Relaxed crystal structures

YPd3Bi3 (P63/mmc), relaxed in r2SCAN+rVV10:
{"group": "P6_3/mmc", "cell": {"a": 5.764, "c": 10.971}, "sites": [["Y", "2a", 0, 0, 0], ["Pd", "6h", 0.8397, 0.6794, 0.25], ["Bi", "2c", "1/3", "2/3", 0.25], ["Bi", "4f", "1/3", "2/3", 0.548]]}

YPd3Bi3 (Cmcm), relaxed in r2SCAN+rVV10:
{"group": "Cmcm", "cell": {"a": 4.75, "b": 27.606, "c": 4.749}, "sites": [["Y", "4c", 0, 0.3158, 0.25], ["Bi", "4c", 0, 0.1865, 0.25], ["Bi", "4c", 0, 0.4431, 0.25], ["Bi", "4c", 0, 0.0546, 0.25], ["Pd", "4c", 0, 0.7497, 0.25], ["Pd", "4c", 0, 0.8829, 0.25], ["Pd", "4c", 0, 0.6154, 0.25]]}

YPd3Bi3 (P63mc), relaxed in r2SCAN+rVV10:
{"group": "P6_3mc", "cell": {"a": 4.64, "c": 17.34}, "sites": [["Y", "2a", 0, 0, 0], ["Pd", "2a", 0, 0, 0.1638], ["Pd", "2a", 0, 0, 0.3267], ["Pd", "2b", "1/3", "2/3", 0.9384], ["Bi", "2b", "1/3", "2/3", 0.1074], ["Bi", "2b", "1/3", "2/3", 0.7425], ["Bi", "2b", "1/3", "2/3", 0.3809]]}

YPd3Bi3 (P4/nmm), relaxed in r2SCAN+rVV10:
{"group": "P4/nmm", "origin": 2, "cell": {"a": 4.601, "c": 15.333}, "sites": [["Bi", "2a", 0.75, 0.25, 0], ["Pd", "2c", 0.25, 0.25, 0.1034], ["Bi", "2c", 0.25, 0.25, 0.2726], ["Y", "2c", 0.25, 0.25, 0.7822], ["Pd", "4f", 0.75, 0.25, 0.3688], ["Bi", "2c", 0.25, 0.25, 0.5121]]}

YPd3Bi3 (P3m1), relaxed in r2SCAN+rVV10:
{"group": "P3m1", "cell": {"a": 4.507, "c": 102.234}, "sites": [["Bi", "1a", 0, 0, 0], ["Bi", "1b", "1/3", "2/3", 0.0402], ["Bi", "1c", "2/3", "1/3", 0.0792], ["Bi", "1a", 0, 0, 0.1182], ["Bi", "1b", "1/3", "2/3", 0.1573], ["Bi", "1c", "2/3", "1/3", 0.1963], ["Bi", "1a", 0, 0, 0.2353], ["Bi", "1b", "1/3", "2/3", 0.2744], ["Bi", "1c", "2/3", "1/3", 0.3134], ["Bi", "1a", 0, 0, 0.3525], ["Bi", "1b", "1/3", "2/3", 0.3916], ["Bi", "1c", "2/3", "1/3", 0.4311], ["Y", "1c", "2/3", "1/3", 0.0213], ["Y", "1a", 0, 0, 0.0605], ["Y", "1b", "1/3", "2/3", 0.0995], ["Y", "1c", "2/3", "1/3", 0.1386], ["Y", "1a", 0, 0, 0.1776], ["Y", "1b", "1/3", "2/3", 0.2166], ["Y", "1c", "2/3", "1/3", 0.2557], ["Y", "1a", 0, 0, 0.2948], ["Y", "1b", "1/3", "2/3", 0.3338], ["Y", "1c", "2/3", "1/3", 0.373], ["Y", "1a", 0, 0, 0.412], ["Pd", "1b", "1/3", "2/3", 0.0114], ["Pd", "1c", "2/3", "1/3", 0.0504], ["Pd", "1a", 0, 0, 0.0894], ["Pd", "1b", "1/3", "2/3", 0.1284], ["Pd", "1c", "2/3", "1/3", 0.1675], ["Pd", "1a", 0, 0, 0.2065], ["Pd", "1b", "1/3", "2/3", 0.2455], ["Pd", "1c", "2/3", "1/3", 0.2846], ["Pd", "1a", 0, 0, 0.3236], ["Pd", "1b", "1/3", "2/3", 0.3627], ["Pd", "1c", "2/3", "1/3", 0.4021], ["Bi", "1b", "1/3", "2/3", 0.4559], ["Bi", "1c", "2/3", "1/3", 0.4818], ["Bi", "1b", "1/3", "2/3", 0.5078], ["Bi", "1c", "2/3", "1/3", 0.5339], ["Bi", "1b", "1/3", "2/3", 0.5603], ["Bi", "1c", "2/3", "1/3", 0.5865], ["Bi", "1b", "1/3", "2/3", 0.6129], ["Bi", "1c", "2/3", "1/3", 0.6391], ["Bi", "1b", "1/3", "2/3", 0.6651], ["Bi", "1c", "2/3", "1/3", 0.6906], ["Bi", "1b", "1/3", "2/3", 0.7153], ["Bi", "1a", 0, 0, 0.7399], ["Bi", "1b", "1/3", "2/3", 0.7654], ["Bi", "1a", 0, 0, 0.7915], ["Bi", "1b", "1/3", "2/3", 0.8178], ["Bi", "1a", 0, 0, 0.844], ["Bi", "1b", "1/3", "2/3", 0.8703], ["Bi", "1a", 0, 0, 0.8965], ["Bi", "1b", "1/3", "2/3", 0.9226], ["Bi", "1a", 0, 0, 0.9487], ["Bi", "1b", "1/3", "2/3", 0.9744], ["Pd", "1a", 0, 0, 0.441], ["Pd", "1a", 0, 0, 0.4681], ["Pd", "1a", 0, 0, 0.4945], ["Pd", "1a", 0, 0, 0.5208], ["Pd", "1a", 0, 0, 0.5471], ["Pd", "1a", 0, 0, 0.5734], ["Pd", "1a", 0, 0, 0.5997], ["Pd", "1a", 0, 0, 0.626], ["Pd", "1a", 0, 0, 0.6523], ["Pd", "1a", 0, 0, 0.6787], ["Pd", "1a", 0, 0, 0.7057], ["Pd", "1c", "2/3", "1/3", 0.7248], ["Pd", "1c", "2/3", "1/3", 0.7518], ["Pd", "1c", "2/3", "1/3", 0.7782], ["Pd", "1c", "2/3", "1/3", 0.8045], ["Pd", "1c", "2/3", "1/3", 0.8308], ["Pd", "1c", "2/3", "1/3", 0.8571], ["Pd", "1c", "2/3", "1/3", 0.8834], ["Pd", "1c", "2/3", "1/3", 0.9097], ["Pd", "1c", "2/3", "1/3", 0.936], ["Pd", "1c", "2/3", "1/3", 0.9625], ["Pd", "1c", "2/3", "1/3", 0.9894]]}

PdBi (P63/mmc), no spin, relaxed in r2SCAN+rVV10:
{"group": "P6_3/mmc", "cell": {"a": 4.465, "c": 16.391}, "sites": [["Bi", "2c", "1/3", "2/3", 0.25], ["Pd", "2d", "1/3", "2/3", 0.75], ["Pd", "4e", 0, 0, 0.1546], ["Bi", "4f", "1/3", "2/3", 0.5772]]}

YPd3Bi3 (Cm), relaxed in r2SCAN+rVV10:
{"group": "Cm", "cell": {"a": 78.815, "b": 4.501, "c": 9.32, "beta": 88.08}, "sites": [["Bi", "2a", 0, 0, 0], ["Bi", "2a", -0.0049, 0, 0.5002], ["Y", "2a", -0.001, 0.5, 0.2644], ["Y", "2a", -0.003, 0.5, 0.7372], ["Pd", "2a", 0.0204, 0, 0.246], ["Pd", "2a", 0.0194, 0, 0.7378], ["Bi", "2a", 0.0422, 0.5, 0.2371], ["Bi", "2a", 0.0416, 0.5, 0.7358], ["Y", "2a", 0.0414, 0, 0.985], ["Y", "2a", 0.0411, 0, 0.4881], ["Pd", "2a", 0.0633, 0.5, 0.9795], ["Pd", "2a", 0.0632, 0.5, 0.4814], ["Bi", "2a", 0.0853, 0, 0.9741], ["Bi", "2a", 0.0853, 0, 0.4742], ["Y", "2a", 0.0847, 0.5, 0.2247], ["Y", "2a", 0.0846, 0.5, 0.724], ["Pd", "2a", 0.1066, 0, 0.2183], ["Pd", "2a", 0.1066, 0, 0.7178], ["Bi", "2a", 0.1287, 0.5, 0.212], ["Bi", "2a", 0.1285, 0.5, 0.7114], ["Y", "2a", 0.1281, 0, 0.9627], ["Y", "2a", 0.1284, 0, 0.4609], ["Pd", "2a", 0.1499, 0.5, 0.9586], ["Pd", "2a", 0.1502, 0.5, 0.452], ["Bi", "2a", 0.1722, 0, 0.9549], ["Bi", "2a", 0.1733, 0, 0.446], ["Y", "2a", 0.1725, 0.5, 0.201], ["Y", "2a", 0.1701, 0.5, 0.6984], ["Pd", "2a", 0.1946, 0, 0.2015], ["Pd", "2a", 0.1909, 0, 0.6921], ["Pd", "2a", 0.9809, 0.5, 0.0017], ["Pd", "2a", 0.9687, 0.5, 0.5306], ["Bi", "2a", 0.2158, 0.5, 0.1181], ["Bi", "2a", 0.2112, 0.5, 0.7389], ["Pd", "2a", 0.2112, 0, 0.9277], ["Bi", "2a", 0.2447, 0, 0.799], ["Bi", "2a", 0.2321, 0, 0.4191], ["Pd", "2a", 0.2381, 0, 0.1135], ["Pd", "2a", 0.2407, 0.5, 0.5889], ["Bi", "2a", 0.2728, 0.5, 0.4773], ["Bi", "2a", 0.261, 0.5, 0.0992], ["Pd", "2a", 0.2671, 0.5, 0.789], ["Pd", "2a", 0.2655, 0, 0.2961], ["Bi", "2a", 0.2988, 0, 0.1606], ["Bi", "2a", 0.2895, 0, 0.7812], ["Pd", "2a", 0.2946, 0, 0.4679], ["Pd", "2a", 0.2944, 0.5, 0.9705], ["Bi", "2a", 0.3277, 0.5, 0.8425], ["Bi", "2a", 0.3173, 0.5, 0.4603], ["Pd", "2a", 0.3213, 0.5, 0.1527], ["Pd", "2a", 0.3219, 0, 0.6521], ["Bi", "2a", 0.3544, 0, 0.5181], ["Bi", "2a", 0.344, 0, 0.1357], ["Pd", "2a", 0.3503, 0, 0.8266], ["Pd", "2a", 0.3497, 0.5, 0.3245], ["Bi", "2a", 0.3822, 0.5, 0.1976], ["Bi", "2a", 0.3727, 0.5, 0.8169], ["Pd", "2a", 0.377, 0.5, 0.5083], ["Pd", "2a", 0.3775, 0, 1.01], ["Bi", "2a", 0.4104, 0, 0.8788], ["Bi", "2a", 0.3988, 0, 0.5013], ["Pd", "2a", 0.4052, 0, 0.1899], ["Pd", "2a", 0.406, 0.5, 0.6801], ["Bi", "2a", 0.4412, 0.5, 0.5636], ["Bi", "2a", 0.4275, 0.5, 0.1734], ["Pd", "2a", 0.4332, 0.5, 0.8649], ["Pd", "2a", 0.4309, 0, 0.3942], ["Bi", "2a", 0.4596, 0, 0.2412], ["Bi", "2a", 0.4545, 0, 0.8186], ["Pd", "2a", 0.4608, 0.5, 0.0602]]}

YPd3Bi3 (P3), relaxed in r2SCAN+rVV10:
{"group": "P3", "cell": {"a": 8.226, "c": 25.695}, "sites": [["Bi", "3d", 0.6407, -0.0299, 0], ["Pd", "1a", 0, 0, 0.0306], ["Pd", "1b", "1/3", "2/3", 0.0482], ["Pd", "1c", "2/3", "1/3", 0.0309], ["Y", "3d", 0.3327, 0.0059, 0.0746], ["Bi", "1a", 0, 0, 0.1475], ["Bi", "1b", "1/3", "2/3", 0.1538], ["Bi", "1c", "2/3", "1/3", 0.1469], ["Pd", "3d", 0.3336, 0.0035, 0.1869], ["Y", "3d", 0.6664, -0.0003, 0.2235], ["Bi", "3d", 0.3331, 0.0006, 0.2985], ["Pd", "3d", 0.6639, -0.0007, 0.3356], ["Y", "1a", 0, 0, 0.3715], ["Y", "1b", "1/3", "2/3", 0.3735], ["Y", "1c", "2/3", "1/3", 0.3728], ["Bi", "3d", 0.679, -0.0043, 0.4475], ["Pd", "1a", 0, 0, 0.4804], ["Pd", "1b", "1/3", "2/3", 0.4859], ["Pd", "1c", "2/3", "1/3", 0.4799], ["Bi", "3d", 0.4723, 0.0062, 0.5481], ["Pd", "1b", "1/3", "2/3", 0.6024], ["Pd", "3d", 0.8202, 0.1318, 0.5992], ["Bi", "1c", "2/3", "1/3", 0.6533], ["Bi", "3d", 0.1752, 0.8473, 0.6602], ["Pd", "1b", "1/3", "2/3", 0.716], ["Pd", "3d", 0.826, 0.1634, 0.717], ["Bi", "1a", 0, 0, 0.7762], ["Bi", "3d", 0.5027, 0.0061, 0.7734], ["Pd", "1b", "1/3", "2/3", 0.8273], ["Pd", "3d", 0.8403, 0.1793, 0.8362], ["Bi", "1c", "2/3", "1/3", 0.8975], ["Bi", "3d", 0.1607, 0.812, 0.8854], ["Pd", "3d", 0.3687, 0.0704, 0.9604]]}

YPd3Bi3 (C2/m), relaxed in r2SCAN+rVV10:
{"group": "C2/m", "cell": {"a": 15.379, "b": 4.328, "c": 9.76, "beta": 90.22}, "sites": [["Y", "2a", 0, 0, 0], ["Y", "2d", 0, 0.5, 0.5], ["Pd", "4i", 0.047, 0, 0.2955], ["Pd", "4i", 0.1845, 0, 0.8455], ["Pd", "4i", 0.3339, 0, 0.6527], ["Bi", "4i", 0.1656, 0, 0.5406], ["Bi", "4i", 0.1991, 0, 0.1385], ["Bi", "4i", 0.4325, 0, 0.1997]]}

YPd3Bi3 (Pmm2), relaxed in r2SCAN+rVV10:
{"group": "Pmm2", "cell": {"a": 4.849, "b": 4.793, "c": 6.859}, "sites": [["Y", "1a", 0, 0, 0.01], ["Bi", "1d", 0.5, 0.5, 1.0091], ["Bi", "1a", 0, 0, 0.5153], ["Bi", "1d", 0.5, 0.5, 0.5136], ["Pd", "1b", 0, 0.5, 0.2547], ["Pd", "1c", 0.5, 0, 0.2617], ["Pd", "1b", 0, 0.5, 0.7769]]}

YPd3Bi3 (P3m1), relaxed in r2SCAN+rVV10:
{"group": "P3m1", "cell": {"a": 4.488, "c": 84.629}, "sites": [["Bi", "1a", 0, 0, 0], ["Bi", "1b", "1/3", "2/3", 0.05], ["Bi", "1c", "2/3", "1/3", 0.0973], ["Bi", "1a", 0, 0, 0.1446], ["Bi", "1b", "1/3", "2/3", 0.192], ["Bi", "1c", "2/3", "1/3", 0.2393], ["Bi", "1a", 0, 0, 0.2867], ["Bi", "1b", "1/3", "2/3", 0.3341], ["Bi", "1c", "2/3", "1/3", 0.3815], ["Bi", "1a", 0, 0, 0.4295], ["Y", "1c", "2/3", "1/3", 0.027], ["Y", "1a", 0, 0, 0.0746], ["Y", "1b", "1/3", "2/3", 0.122], ["Y", "1c", "2/3", "1/3", 0.1694], ["Y", "1a", 0, 0, 0.2168], ["Y", "1b", "1/3", "2/3", 0.2642], ["Y", "1c", "2/3", "1/3", 0.3116], ["Y", "1a", 0, 0, 0.359], ["Y", "1b", "1/3", "2/3", 0.4064], ["Pd", "1b", "1/3", "2/3", 0.0162], ["Pd", "1c", "2/3", "1/3", 0.0623], ["Pd", "1a", 0, 0, 0.1097], ["Pd", "1b", "1/3", "2/3", 0.1571], ["Pd", "1c", "2/3", "1/3", 0.2044], ["Pd", "1a", 0, 0, 0.2518], ["Pd", "1b", "1/3", "2/3", 0.2991], ["Pd", "1c", "2/3", "1/3", 0.3465], ["Pd", "1a", 0, 0, 0.3943], ["Bi", "1c", "2/3", "1/3", 0.4596], ["Bi", "1a", 0, 0, 0.4911], ["Bi", "1c", "2/3", "1/3", 0.5226], ["Bi", "1a", 0, 0, 0.5543], ["Bi", "1c", "2/3", "1/3", 0.5862], ["Bi", "1a", 0, 0, 0.6179], ["Bi", "1c", "2/3", "1/3", 0.65], ["Bi", "1a", 0, 0, 0.6817], ["Bi", "1c", "2/3", "1/3", 0.7136], ["Bi", "1a", 0, 0, 0.7455], ["Bi", "1c", "2/3", "1/3", 0.7773], ["Bi", "1a", 0, 0, 0.8093], ["Bi", "1c", "2/3", "1/3", 0.8411], ["Bi", "1a", 0, 0, 0.8729], ["Bi", "1c", "2/3", "1/3", 0.9047], ["Bi", "1a", 0, 0, 0.9364], ["Bi", "1c", "2/3", "1/3", 0.9682], ["Pd", "1b", "1/3", "2/3", 0.4416], ["Pd", "1b", "1/3", "2/3", 0.4744], ["Pd", "1b", "1/3", "2/3", 0.5065], ["Pd", "1b", "1/3", "2/3", 0.5384], ["Pd", "1b", "1/3", "2/3", 0.5702], ["Pd", "1b", "1/3", "2/3", 0.602], ["Pd", "1b", "1/3", "2/3", 0.6339], ["Pd", "1b", "1/3", "2/3", 0.6658], ["Pd", "1b", "1/3", "2/3", 0.6977], ["Pd", "1b", "1/3", "2/3", 0.7296], ["Pd", "1b", "1/3", "2/3", 0.7614], ["Pd", "1b", "1/3", "2/3", 0.7933], ["Pd", "1b", "1/3", "2/3", 0.8252], ["Pd", "1b", "1/3", "2/3", 0.857], ["Pd", "1b", "1/3", "2/3", 0.8889], ["Pd", "1b", "1/3", "2/3", 0.9208], ["Pd", "1b", "1/3", "2/3", 0.9527], ["Pd", "1b", "1/3", "2/3", 0.9847]]}

YPd3Bi3 (Cmc21), relaxed in r2SCAN+rVV10:
{"group": "Cmc2_1", "cell": {"a": 4.599, "b": 63.152, "c": 6.689}, "sites": [["Y", "4a", 0, 0.1562, -0.0046], ["Y", "4a", 0, 0.2313, 0.002], ["Y", "4a", 0, 0.3067, 0], ["Pd", "4a", 0, 0.037, 0.7267], ["Pd", "4a", 0, 0.0497, 0.2042], ["Pd", "4a", 0, 0.0825, 0.4811], ["Pd", "4a", 0, 0.1199, 0.7241], ["Pd", "4a", 0, 0.194, 0.7547], ["Pd", "4a", 0, 0.2689, 0.7531], ["Pd", "4a", 0, 0.3455, 0.749], ["Pd", "4a", 0, 0.4208, 0.6522], ["Pd", "4a", 0, 0.4904, 0.138], ["Bi", "4a", 0, 0.009, 0.3653], ["Bi", "4a", 0, 0.0793, 0.9], ["Bi", "4a", 0, 0.1569, 0.4991], ["Bi", "4a", 0, 0.2313, 0.5066], ["Bi", "4a", 0, 0.3066, 0.5073], ["Bi", "4a", 0, 0.3804, 0.468], ["Bi", "4a", 0, 0.3887, 0.9559], ["Bi", "4a", 0, 0.4456, 1.0031], ["Bi", "4a", 0, 0.4669, 0.5064]]}
